Relaxed structures: P21/m Nb2Se3(10-1) on Pnma Pd3B(110)

4 cells of Nb2Se3(10-1) on 3 of Pd3B(110), with [111] along [1-11]; the film is strained by +2.2% and −3.0% in the plane and +0.5% along its normal. The learned potential PET-MAD placed the film on the substrate, for up to three pairs of terminations. DFT then relaxed up to 6 Å on each side of the interface, with the rest of the substrate held and the rest of the film rigid, and the same atoms of each slab alone.

The interface (36 B, 32 Nb, 108 Pd and 48 Se atoms), relaxed in r2SCAN+rVV10:
224
Lattice="4.8517 9.3727 0 -9.7034 9.3727 0 0 0 38.4" pbc="T T F"
Pd 0.986 3.731 7.44
Pd -3.866 13.104 7.44
Pd 0.985 13.104 7.44
B -7.557 11.529 7.785
B -2.706 11.529 7.785
B 2.146 11.529 7.785
Pd -3.236 6.48 7.897
Pd 1.616 6.48 7.897
Pd -3.236 15.853 7.897
Pd -5.655 8.049 8.036
Pd -0.803 8.049 8.036
Pd 4.049 8.049 8.036
Pd -8.091 9.509 8.011
Pd -3.239 9.509 8.011
Pd 1.613 9.509 8.011
Pd -0.749 1.644 8.144
Pd -5.601 11.017 8.144
Pd -0.749 11.017 8.144
B -5.12 6.129 8.545
B -0.269 6.129 8.545
B -5.12 15.502 8.545
Pd -1.472 4.351 8.563
Pd -6.324 13.724 8.563
Pd -1.472 13.724 8.563
B -9.364 9.832 9.705
B -4.513 9.832 9.705
B 0.339 9.832 9.705
Pd -8.148 11.66 9.729
Pd -3.296 11.66 9.729
Pd 1.556 11.66 9.729
Pd -4.051 4.946 10.091
Pd 0.801 4.946 10.091
Pd -4.051 14.319 10.091
Pd -6.413 6.507 10.241
Pd -1.562 6.507 10.241
Pd 3.29 6.507 10.241
Pd -3.974 7.854 10.236
Pd 0.877 7.854 10.236
Pd -3.974 17.227 10.236
Pd -6.477 9.405 10.396
Pd -1.625 9.405 10.396
Pd 3.226 9.405 10.396
B -2.067 4.48 10.672
B -6.919 13.852 10.672
B -2.067 13.852 10.672
Pd -0.864 2.717 10.88
Pd -5.715 12.09 10.88
Pd -0.864 12.09 10.88
Pd -8.849 10.048 11.836
Pd -3.997 10.048 11.836
Pd 0.854 10.048 11.836
B -7.59 8.278 11.967
B -2.739 8.278 11.967
B 2.113 8.278 11.967
Pd -3.193 3.393 12.31
Pd 1.659 3.393 12.31
Pd -3.193 12.766 12.31
Pd -0.847 4.93 12.448
Pd -5.698 14.303 12.448
Pd -0.847 14.303 12.448
Pd -3.272 6.258 12.458
Pd 1.579 6.258 12.458
Pd -3.272 15.631 12.458
Pd -5.614 7.816 12.622
Pd -0.762 7.816 12.622
Pd -5.614 17.189 12.622
B -0.315 2.894 12.95
B -5.167 12.266 12.95
B -0.315 12.266 12.95
Pd -6.431 10.496 13.081
Pd -1.579 10.496 13.081
Pd 3.272 10.496 13.081
Pd -8.124 8.466 14.047
Pd -3.272 8.466 14.047
Pd 1.579 8.466 14.047
B -4.537 6.696 14.178
B 0.315 6.696 14.178
B -4.537 16.069 14.178
Pd 0.762 1.774 14.506
Pd -4.09 11.147 14.506
Pd 0.762 11.147 14.506
Pd -1.583 3.321 14.668
Pd -4.012 4.658 14.684
Pd 0.839 4.65 14.672
Pd -6.43 12.687 14.661
Pd -1.588 12.683 14.68
Pd -4.017 14.018 14.673
Pd -1.653 6.211 14.819
Pd 3.185 6.189 14.794
Pd -1.662 15.565 14.787
B -6.982 10.671 15.188
B -2.135 10.654 15.191
B 2.721 10.668 15.181
Pd -5.687 8.934 15.271
Pd -0.855 8.942 15.311
Pd 3.99 8.894 15.287
Pd 0.868 6.869 16.229
Pd -3.984 16.234 16.235
Pd -3.932 6.88 16.25
B -2.8 5.066 16.42
B 2.069 5.099 16.413
B -2.762 14.417 16.356
Pd -8.074 9.521 16.724
Pd -3.209 9.54 16.811
Pd 1.622 9.518 16.759
Pd -0.851 1.694 16.898
Pd -5.709 11.092 16.944
Pd -8.114 12.43 16.879
Pd -3.301 12.401 16.92
Pd 1.596 12.406 16.919
Pd -0.8 4.647 17.021
Pd -0.874 11.109 16.953
Pd -5.648 13.977 17.013
Pd -0.786 14.003 17.034
Pd -6.364 7.288 17.308
Pd 3.278 7.237 17.388
Pd -1.498 7.327 17.41
B -5.207 9.112 17.388
B 4.481 9.064 17.386
B -0.336 9.169 17.537
B 0.217 3.387 18.408
B 0.167 12.724 18.428
Pd -3.372 5.239 18.536
Pd 1.466 5.245 18.525
B -4.66 12.821 18.518
Pd -3.354 14.629 18.458
Pd -4.186 7.981 19.007
Pd -4.227 17.314 19.016
B -7.185 7.303 19.095
Pd 0.676 7.899 19.111
Pd 3.124 9.342 19.119
Pd -6.555 9.39 19.101
Pd -8.913 10.882 19.109
B -2.265 7.341 19.23
Pd 0.74 10.849 19.16
Pd -1.589 3.044 19.252
B 2.596 7.232 19.282
Pd -1.663 9.37 19.313
Pd -4.072 10.972 19.265
Pd -6.505 12.447 19.318
Pd -1.678 12.471 19.309
Pd -5.874 5.919 19.705
Pd -5.783 15.094 19.703
Pd -1.044 5.824 19.785
Se -3.143 5.342 21.419
Se -7.951 10.081 21.374
Se -5.322 7.781 21.524
Se -4.217 16.093 21.509
Se -0.701 3.021 21.593
Se 3.103 9.089 21.633
Se 0.679 11.375 21.585
Se -1.775 13.689 21.567
Se 0.335 6.312 21.926
Se -4.504 10.987 21.87
Se -6.95 13.323 21.861
Se -2.038 8.641 21.962
Nb -4.375 13.52 22.233
Nb 2.863 6.495 22.266
Nb 0.511 8.861 22.289
Nb -1.946 11.176 22.256
Nb -2.062 15.899 23.116
Nb 0.455 13.421 23.207
Nb -4.393 18.153 23.159
Nb 1.131 2.288 23.309
Nb -1.513 4.75 23.342
Nb -3.652 6.949 23.346
Nb -6.319 9.431 23.265
Nb 2.779 11.127 23.268
Nb 0.968 6.957 24.417
Nb -1.452 9.302 24.426
Nb -3.869 11.658 24.359
Nb -6.307 13.986 24.351
Se 3.535 7.162 24.637
Se -1.316 11.854 24.639
Se -3.748 14.209 24.606
Se 1.101 9.501 24.69
Se -5.236 5.742 24.917
Se -0.318 1.035 24.974
Se -7.609 8.07 24.972
Se -2.788 3.394 25.053
Se 0.763 4.369 25.064
Se -1.649 6.725 25.141
Se -4.087 9.071 25.056
Se -6.501 11.402 25.076
Se 1.106 7.077 27.372
Se -1.32 9.42 27.372
Se -3.746 11.763 27.372
Se -6.172 14.106 27.372
Se 2.221 10.384 27.516
Se -0.205 12.727 27.516
Se -2.631 15.07 27.516
Se -5.056 17.413 27.516
Se 0.737 1.912 27.748
Se -1.689 4.255 27.748
Se -4.115 6.598 27.748
Se -6.541 8.941 27.748
Nb 0.871 4.466 28.018
Nb -1.555 6.809 28.018
Nb -3.981 9.153 28.018
Nb -6.406 11.496 28.018
Nb 3.229 6.776 29.179
Nb 0.803 9.12 29.179
Nb -1.623 11.463 29.179
Nb -4.048 13.806 29.179
Nb 3.836 9.613 29.337
Nb 1.41 11.956 29.337
Nb -1.015 14.3 29.337
Nb -3.441 16.643 29.337
Nb -1.08 4.92 30.072
Nb -3.506 7.263 30.072
Nb -5.931 9.606 30.072
Nb -8.357 11.949 30.072
Se 1.441 5.088 30.521
Se -0.985 7.431 30.521
Se -3.411 9.774 30.521
Se -5.837 12.117 30.521
Se -1.209 2.411 30.911
Se -3.635 4.754 30.911
Se -6.061 7.097 30.911
Se -8.487 9.44 30.911
Se 2.421 8.362 31.043
Se -0.005 10.705 31.043
Se -2.431 13.048 31.043
Se -4.857 15.391 31.043

The strained slab of P21/m Nb2Se3(10-1) alone (32 Nb and 48 Se atoms), relaxed in r2SCAN+rVV10:
80
Lattice="4.8517 9.3727 0 -9.7034 9.3727 0 0 0 23.04" pbc="T T F"
Se -3.103 5.388 6.673
Se -7.954 10.075 6.673
Se 3.044 9.026 6.817
Se 0.598 11.358 6.766
Se -1.808 13.713 6.817
Se -4.254 16.044 6.766
Se -0.629 3.066 6.863
Se -5.481 7.753 6.862
Se 0.371 6.354 7.294
Se -2.013 8.7 7.273
Se -4.481 11.04 7.294
Se -6.865 13.386 7.273
Nb 2.914 6.544 7.697
Nb 0.534 8.886 7.694
Nb -1.938 11.231 7.697
Nb -4.317 13.572 7.694
Nb 2.699 11.188 8.435
Nb 0.473 13.442 8.425
Nb -2.153 15.874 8.435
Nb -4.379 18.128 8.425
Nb -1.529 4.775 8.599
Nb -3.642 6.961 8.613
Nb -6.38 9.46 8.599
Nb -8.493 11.648 8.613
Nb 0.98 6.968 9.775
Nb -1.473 9.305 9.776
Nb -3.872 11.654 9.775
Nb -6.325 13.992 9.776
Se 3.548 7.187 10.034
Se 1.103 9.532 10.046
Se -1.304 11.874 10.034
Se -3.748 14.218 10.046
Se -0.378 1.06 10.162
Se -5.229 5.746 10.162
Se -2.804 3.392 10.291
Se -7.655 8.079 10.291
Se 0.751 4.369 10.394
Se -1.667 6.711 10.445
Se -4.101 9.056 10.394
Se -6.518 11.397 10.445
Se 1.092 7.069 12.701
Se -1.334 9.412 12.701
Se -3.76 11.755 12.701
Se -6.186 14.099 12.701
Se 2.207 10.376 12.845
Se -0.219 12.719 12.845
Se -2.645 15.062 12.845
Se -5.07 17.406 12.845
Se 0.723 1.904 13.078
Se -1.703 4.247 13.078
Se -4.129 6.591 13.078
Se -6.555 8.934 13.078
Nb 0.857 4.459 13.347
Nb -1.569 6.802 13.347
Nb -3.994 9.145 13.347
Nb -6.42 11.488 13.347
Nb 3.215 6.769 14.508
Nb 0.789 9.112 14.508
Nb -1.636 11.455 14.508
Nb -4.062 13.798 14.508
Nb 3.822 9.606 14.667
Nb 1.397 11.949 14.667
Nb -1.029 14.292 14.667
Nb -3.455 16.635 14.667
Nb -1.094 4.912 15.401
Nb -3.519 7.255 15.401
Nb -5.945 9.598 15.401
Nb -8.371 11.941 15.401
Se 1.427 5.08 15.85
Se -0.999 7.423 15.85
Se -3.425 9.766 15.85
Se -5.851 12.109 15.85
Se -1.223 2.403 16.24
Se -3.649 4.746 16.24
Se -6.075 7.09 16.24
Se -8.501 9.433 16.24
Se 2.407 8.354 16.372
Se -0.019 10.697 16.372
Se -2.445 13.04 16.372
Se -4.871 15.384 16.372

The interface (36 B, 32 Nb, 108 Pd and 48 Se atoms), relaxed in r2SCAN+rVV10:
224
Lattice="4.8517 9.3727 0 -9.7034 9.3727 0 0 0 38.4" pbc="T T F"
Pd -3.091 6.579 7.555
Pd 1.761 6.579 7.555
Pd -3.091 15.952 7.555
Pd -0.485 1.649 7.717
Pd -5.494 8.161 7.67
Pd -0.642 8.161 7.67
Pd 4.21 8.161 7.67
Pd -7.864 9.587 7.67
Pd -3.012 9.587 7.67
Pd 1.84 9.587 7.67
Pd -5.337 11.021 7.717
Pd -0.485 11.021 7.717
B -7.224 11.589 7.677
B -2.372 11.589 7.677
B 2.479 11.589 7.677
Pd -1.649 4.201 8.199
Pd -6.501 13.574 8.199
Pd -1.649 13.574 8.199
B -4.918 6.343 8.354
B -0.066 6.343 8.354
B -4.918 15.716 8.354
B -9.323 9.798 9.276
B -4.471 9.798 9.276
B 0.38 9.798 9.276
Pd -8.177 11.7 9.393
Pd -3.326 11.7 9.393
Pd 1.526 11.7 9.393
Pd -4.124 4.923 9.673
Pd 0.728 4.923 9.673
Pd -4.124 14.296 9.673
Pd -6.409 6.471 9.833
Pd -1.557 6.471 9.833
Pd 3.295 6.471 9.833
Pd -3.937 7.854 9.889
Pd 0.914 7.854 9.889
Pd -3.937 17.227 9.889
Pd -6.439 9.409 10.06
Pd -1.587 9.409 10.06
Pd 3.265 9.409 10.06
B -2.112 4.458 10.273
B -6.963 13.831 10.273
B -2.112 13.831 10.273
Pd -0.889 2.707 10.525
Pd -5.74 12.08 10.525
Pd -0.889 12.08 10.525
Pd -8.841 10.045 11.458
Pd -3.99 10.045 11.458
Pd 0.862 10.045 11.458
B -7.57 8.292 11.629
B -2.718 8.292 11.629
B 2.134 8.292 11.629
Pd -3.207 3.404 11.94
Pd 1.644 3.404 11.94
Pd -3.207 12.776 11.94
Pd -0.859 4.926 12.082
Pd -3.273 6.254 12.091
Pd 1.579 6.254 12.091
Pd -5.71 14.299 12.082
Pd -0.859 14.299 12.082
Pd -3.273 15.627 12.091
Pd -5.606 7.802 12.256
Pd -0.754 7.802 12.256
Pd -5.606 17.175 12.256
B -0.315 2.894 12.583
B -5.167 12.266 12.583
B -0.315 12.266 12.583
Pd -6.431 10.496 12.714
Pd -1.579 10.496 12.714
Pd 3.272 10.496 12.714
Pd -8.124 8.466 13.68
Pd -3.272 8.466 13.68
Pd 1.579 8.466 13.68
B -4.537 6.696 13.811
B 0.315 6.696 13.811
B -4.537 16.069 13.811
Pd 0.762 1.774 14.139
Pd -4.09 11.147 14.139
Pd 0.762 11.147 14.139
Pd -1.579 3.332 14.303
Pd -4.005 4.66 14.313
Pd 0.847 4.66 14.313
Pd -6.431 12.704 14.303
Pd -1.579 12.704 14.303
Pd -4.005 14.033 14.313
Pd -1.656 6.184 14.431
Pd 3.205 6.216 14.443
Pd -1.652 15.57 14.45
B 2.728 10.644 14.812
B -6.982 10.655 14.809
B -2.127 10.658 14.814
Pd -5.711 8.909 14.941
Pd -0.842 8.92 14.908
Pd 4.013 8.934 14.91
Pd 0.93 6.912 15.835
Pd -3.98 6.896 15.856
Pd -3.941 16.254 15.857
B 2.142 5.039 15.951
B -2.751 5.06 15.993
B -2.745 14.454 16.024
Pd -8.095 9.512 16.374
Pd -3.202 9.505 16.38
Pd 1.663 9.524 16.406
Pd -0.857 1.722 16.535
Pd -5.706 11.094 16.52
Pd -3.26 12.415 16.539
Pd -0.859 11.05 16.561
Pd -8.12 12.407 16.564
Pd 1.594 12.414 16.598
Pd -0.775 4.597 16.705
Pd -5.589 14.016 16.671
Pd -0.773 13.985 16.71
Pd -1.499 7.269 16.961
Pd 3.413 7.376 17.023
Pd -6.394 7.285 17.06
B -5.214 9.134 17.113
B -0.323 9.075 17.083
B 4.51 9.233 17.317
Pd -3.332 5.383 18.029
Pd 1.583 5.394 17.972
B 0.081 12.565 18.039
B 0.157 3.293 18.087
B -4.623 12.708 18.084
Pd -3.305 14.702 18.109
Pd -4.263 7.91 18.711
Pd 0.639 7.878 18.655
Pd -4.119 10.693 18.733
Pd 0.667 1.339 18.8
B -2.343 7.23 18.781
B 2.564 7.24 18.831
Pd -6.634 9.368 18.821
Pd 0.708 10.697 18.803
Pd -6.516 12.38 18.844
Pd -4.234 17.268 18.815
B -7.191 7.284 18.91
Pd -1.712 9.253 18.863
Pd -1.732 12.316 18.938
Pd -1.68 2.866 18.997
Pd 3.085 9.298 19.011
Pd -1.059 5.785 19.411
Pd -5.851 15.188 19.414
Pd -5.93 5.83 19.538
Pd 0.877 3.862 19.984
Pd 0.74 13.164 19.969
Pd -4.134 13.046 20.116
Se 0.832 6.265 21.27
Se -7.52 9.831 21.314
Se -3.953 10.738 21.282
Se -4.989 7.496 21.383
Se -6.427 13.204 21.387
Se -0.457 2.658 21.541
Se -2.605 5.196 21.489
Se -1.509 8.607 21.489
Se 1.889 9.436 21.743
Se -5.35 16.392 21.759
Se -0.633 11.803 21.92
Se -2.878 14.134 21.905
Nb 4.477 9.525 22.127
Nb -2.783 16.644 22.099
Nb 1.918 11.963 22.237
Nb -0.37 14.371 22.243
Nb -5.327 9.55 23.026
Nb -7.886 11.924 23.005
Nb -0.436 4.859 23.059
Nb -2.968 7.274 23.093
Nb 2.439 5.517 23.175
Nb 0.252 7.775 23.23
Nb -2.417 10.252 23.25
Nb -4.586 12.414 23.196
Nb -4.778 17.097 24.249
Nb 2.447 10.071 24.286
Nb 0.061 12.437 24.372
Nb -2.361 14.782 24.36
Se 0.165 0.893 24.517
Se -7.074 7.97 24.493
Se -2.23 3.254 24.586
Se -4.64 5.633 24.626
Se -1.243 6.506 24.84
Se -6.162 11.211 24.774
Se 1.172 4.145 24.878
Se -3.737 8.865 24.909
Se -5.012 14.514 24.94
Se 2.297 7.49 24.992
Se -0.159 9.843 24.997
Se -2.594 12.206 25.047
Se 2.608 10.197 27.273
Se 0.182 12.541 27.273
Se -2.244 14.884 27.273
Se -4.67 17.227 27.273
Se -1.128 4.132 27.416
Se -3.554 6.475 27.416
Se -5.98 8.818 27.416
Se -8.406 11.161 27.416
Se 2.239 5.032 27.649
Se -0.187 7.376 27.649
Se -2.613 9.719 27.649
Se -5.039 12.062 27.649
Nb 2.373 7.587 27.919
Nb -0.052 9.93 27.919
Nb -2.478 12.273 27.919
Nb -4.904 14.617 27.919
Nb -0.12 0.524 29.08
Nb -2.546 2.867 29.08
Nb -4.972 5.211 29.08
Nb -7.398 7.554 29.08
Nb 0.487 3.361 29.238
Nb -1.939 5.704 29.238
Nb -4.365 8.048 29.238
Nb -6.791 10.391 29.238
Nb 2.849 5.697 29.972
Nb 0.423 8.04 29.972
Nb -2.003 10.383 29.972
Nb -4.429 12.727 29.972
Se 2.943 8.208 30.422
Se 0.517 10.551 30.422
Se -1.909 12.895 30.422
Se -4.335 15.238 30.422
Se 0.293 5.532 30.811
Se -2.133 7.875 30.811
Se -4.559 10.218 30.811
Se -6.984 12.561 30.811
Se -0.929 2.11 30.944
Se -3.355 4.453 30.944
Se -5.78 6.796 30.944
Se -8.206 9.139 30.944

The interface (36 B, 32 Nb, 108 Pd and 48 Se atoms), relaxed in r2SCAN+rVV10:
224
Lattice="4.8517 9.3727 0 -9.7034 9.3727 0 0 0 38.4" pbc="T T F"
Pd -5.588 5.835 7.144
Pd -0.736 5.835 7.144
Pd -5.588 15.208 7.144
Pd -3.866 3.805 7.925
Pd 0.986 3.805 7.925
Pd -3.866 13.178 7.925
B -7.47 11.668 8.342
B -2.619 11.668 8.342
B 2.233 11.668 8.342
Pd -3.112 6.585 8.358
Pd 1.74 6.585 8.358
Pd -3.112 15.957 8.358
Pd -7.986 9.584 8.481
Pd -3.134 9.584 8.481
Pd 1.718 9.584 8.481
Pd -0.68 1.657 8.616
Pd -5.558 8.193 8.559
Pd -0.706 8.193 8.559
Pd 4.145 8.193 8.559
Pd -5.531 11.03 8.616
Pd -0.68 11.03 8.616
B -5.024 6.204 9.055
B -0.172 6.204 9.055
B -5.024 15.577 9.055
Pd -1.512 4.216 9.17
Pd -6.363 13.589 9.17
Pd -1.511 13.589 9.17
B -9.356 9.776 10.116
B -4.504 9.776 10.116
B 0.347 9.776 10.116
Pd -8.183 11.642 10.248
Pd -3.331 11.642 10.248
Pd 1.521 11.642 10.248
Pd -4.053 4.964 10.575
Pd 0.799 4.964 10.575
Pd -4.053 14.337 10.575
Pd -6.384 6.506 10.706
Pd -1.533 6.506 10.706
Pd 3.319 6.506 10.706
Pd -3.935 7.838 10.74
Pd 0.916 7.838 10.74
Pd -3.935 17.21 10.74
Pd -6.462 9.415 10.917
Pd -1.61 9.415 10.917
Pd 3.241 9.415 10.917
B -2.075 4.495 11.218
B -6.927 13.868 11.218
B -2.075 13.868 11.218
Pd -0.876 2.695 11.414
Pd -5.728 12.068 11.414
Pd -0.876 12.068 11.414
Pd -8.851 10.026 12.333
Pd -3.999 10.026 12.333
Pd 0.853 10.026 12.333
B -7.582 8.286 12.479
B -2.731 8.286 12.479
B 2.121 8.286 12.479
Pd -3.188 3.372 12.793
Pd 1.664 3.372 12.793
Pd -3.188 12.745 12.793
Pd -0.847 4.93 12.957
Pd -3.272 6.258 12.967
Pd 1.579 6.258 12.967
Pd -5.698 14.303 12.957
Pd -0.847 14.303 12.957
Pd -3.272 15.631 12.967
Pd -5.614 7.816 13.131
Pd -0.762 7.816 13.131
Pd -5.614 17.189 13.131
B -0.315 2.894 13.459
B -5.167 12.266 13.459
B -0.315 12.266 13.459
Pd -6.431 10.496 13.59
Pd -1.579 10.496 13.59
Pd 3.272 10.496 13.59
Pd -8.124 8.466 14.556
Pd -3.272 8.466 14.556
Pd 1.579 8.466 14.556
B -4.537 6.696 14.688
B 0.315 6.696 14.688
B -4.537 16.069 14.688
Pd 0.755 1.761 15.041
Pd -4.113 11.136 15.014
Pd 0.753 11.145 15.007
Pd -1.607 12.709 15.15
Pd -1.569 3.31 15.186
Pd -3.989 4.641 15.17
Pd 0.84 4.644 15.2
Pd -6.456 12.677 15.178
Pd -4.02 14.037 15.193
Pd -1.642 6.164 15.333
Pd 3.178 6.172 15.285
Pd -1.655 15.57 15.317
B -2.159 10.653 15.641
B -7.014 10.601 15.672
B 2.707 10.657 15.682
Pd -5.721 8.902 15.808
Pd -0.883 8.854 15.806
Pd 4.008 8.922 15.789
Pd -3.956 6.852 16.712
Pd 0.809 6.842 16.794
Pd -3.912 16.256 16.773
B 2.075 5.085 16.938
B -2.749 14.45 16.944
B -2.75 5.12 17.011
Pd -3.269 9.51 17.236
Pd 1.585 9.505 17.197
Pd -0.882 11.097 17.308
Pd -8.103 9.508 17.354
Pd -5.758 11.051 17.401
Pd -3.283 12.443 17.424
Pd 1.611 12.448 17.405
Pd -0.877 1.681 17.479
Pd 1.563 3.074 17.471
Pd -5.61 14.001 17.55
Pd -0.728 14.005 17.502
Pd -0.748 4.635 17.62
Pd 3.306 7.222 17.762
Pd -6.263 7.254 17.897
B -0.484 9.086 17.884
B 4.459 9.059 17.927
Pd -1.685 7.198 17.995
B -5.181 9.124 18.097
B -4.834 12.542 18.76
B 0.043 3.198 18.879
B 0.205 12.79 18.933
Pd -3.305 5.241 19.131
Pd 1.675 5.374 19.106
Pd -3.245 14.781 19.079
B -7.496 7.4 19.353
B 2.239 7.373 19.37
Pd 0.376 7.935 19.516
Pd 0.683 10.855 19.497
Pd 2.964 9.348 19.578
Pd -1.851 9.425 19.563
Pd -4.244 10.771 19.641
Pd -1.668 12.438 19.615
Pd -4.505 17.281 19.601
Pd -4.288 7.853 19.723
Pd 0.687 1.491 19.804
Pd -6.668 9.271 19.78
Pd -6.603 12.383 19.779
Pd -1.685 3.077 19.916
B -2.37 7.2 19.886
Se 2.36 4.664 21.741
Se -3.783 14.991 21.675
Se -0.017 7.009 21.844
Se 1.086 10.376 21.842
Se 3.555 8.069 21.872
Se -4.872 11.699 21.906
Se -2.383 9.454 21.988
Se -1.303 12.74 21.987
Se -2.78 4.274 22.104
Se -0.356 1.904 22.207
Se -5.231 6.626 22.191
Se -7.579 8.956 22.259
Nb -2.68 6.843 22.398
Nb -0.218 4.454 22.543
Nb -4.978 9.164 22.547
Nb -7.481 11.489 22.564
Nb 2.1 6.764 23.474
Nb -0.197 9.018 23.543
Nb -5.123 13.802 23.462
Nb -2.779 11.502 23.598
Nb -2.204 14.48 23.642
Nb -4.352 16.628 23.608
Nb 2.722 9.714 23.676
Nb 0.483 11.98 23.704
Nb -2.138 4.88 24.615
Nb -4.589 7.279 24.642
Nb 0.3 2.582 24.687
Nb -7.004 9.637 24.721
Se 0.401 5.122 24.932
Se -2.021 7.432 24.85
Se -6.858 12.185 24.946
Se -4.442 9.815 24.97
Se -5.892 15.431 25.248
Se -1.029 10.715 25.29
Se -3.514 13.133 25.347
Se -2.324 2.347 25.441
Se -4.766 4.711 25.364
Se -7.19 7.056 25.433
Se 1.419 8.337 25.351
Se -9.616 9.37 25.384
Se 0.417 2.696 27.687
Se -2.009 5.039 27.687
Se -4.435 7.382 27.687
Se -6.861 9.726 27.687
Se 1.532 6.003 27.831
Se -0.894 8.346 27.831
Se -3.32 10.689 27.831
Se -5.746 13.032 27.831
Se 2.473 9.247 28.063
Se 0.048 11.59 28.063
Se -2.378 13.933 28.063
Se -4.804 16.276 28.063
Nb -2.244 2.429 28.333
Nb -4.67 4.772 28.333
Nb -7.095 7.115 28.333
Nb -9.521 9.458 28.333
Nb 0.114 4.739 29.494
Nb -2.312 7.082 29.494
Nb -4.737 9.425 29.494
Nb -7.163 11.768 29.494
Nb 0.721 7.576 29.652
Nb -1.704 9.919 29.652
Nb -4.13 12.262 29.652
Nb -6.556 14.605 29.652
Nb 3.083 9.912 30.387
Nb 0.657 12.255 30.387
Nb -1.769 14.598 30.387
Nb -4.195 16.941 30.387
Se -1.674 3.05 30.836
Se -4.1 5.393 30.836
Se -6.526 7.736 30.836
Se -8.952 10.079 30.836
Se 2.953 7.403 31.226
Se 0.528 9.746 31.226
Se -1.898 12.089 31.226
Se -4.324 14.432 31.226
Se 1.732 3.981 31.358
Se -0.694 6.324 31.358
Se -3.12 8.667 31.358
Se -5.546 11.011 31.358
